Relaxed point defects in BaPb3S4 (Pm-3m)

Each is one defect in a periodic cell, named by the atoms that it adds and removes. Nearby atoms may have rearranged, and its site needn't be the most stable one. Unless it was free, the lattice is the bulk crystal's, which may come from another functional.

One Pb vacancy (Ba8Pb23S32), relaxed in r2SCAN+rVV10:
63
Lattice="12.1204 0 0 0 12.1204 0 0 0 12.1204" pbc="T T T"
S 6.371 3.03 0.139
Ba 6.02 6.076 0.09
Pb 9.044 9.09 0.111
Ba 6.02 12.104 0.09
S 6.265 9.09 0.21
Pb 9.03 3.03 0.265
S 9.062 6.063 0.253
S 9.062 12.118 0.253
S 0.743 3.03 1.011
S 2.297 3.03 2.421
S 2.976 9.09 2.823
S 0.153 6.219 2.909
S 0.153 11.962 2.909
Pb 2.818 6.11 2.955
Pb 9.034 6.076 3.046
Pb 0.019 9.09 2.975
Pb 6.135 9.09 3.049
Pb 2.818 12.07 2.955
Pb 9.034 12.104 3.046
Pb 6.125 3.03 3.101
S 8.776 3.03 3.093
S 6.27 6.071 3.11
S 6.27 12.109 3.11
S 9.006 9.09 3.16
S 2.923 0.02 5.766
S 2.923 6.04 5.766
Ba 12.01 0.031 5.898
Ba 12.01 6.029 5.898
S 0.147 9.09 5.903
Pb 2.882 9.09 5.946
Pb 2.865 3.03 6.059
Ba 5.949 6.073 6.132
Ba 5.949 12.108 6.132
S 6.155 3.03 6.218
Pb 8.98 3.03 6.221
Pb 8.998 9.09 6.152
S 8.992 6.064 6.313
S 6.234 9.09 6.279
S 8.992 12.117 6.313
S 0.054 3.03 6.437
S 2.999 3.03 8.787
S 2.935 9.09 8.887
Pb 0.11 3.03 9.039
S 0.169 6.073 8.979
Pb 2.946 6.133 9.004
Pb 2.946 12.048 9.004
S 0.169 12.107 8.979
Pb 6.218 3.03 9.073
S 9.043 3.03 9.101
Pb 9.021 6.077 9.086
Pb 0.063 9.09 9.052
Pb 6.171 9.09 9.109
Pb 9.021 12.104 9.086
S 6.237 0.006 9.166
S 6.237 6.055 9.166
S 9.007 9.09 9.219
S 3 0.017 11.789
S 3 6.043 11.789
Pb 3.191 3.03 11.863
S 0.175 9.09 11.931
Ba 12.089 0.113 12.038
Ba 12.089 5.947 12.038
Pb 2.93 9.09 12.033
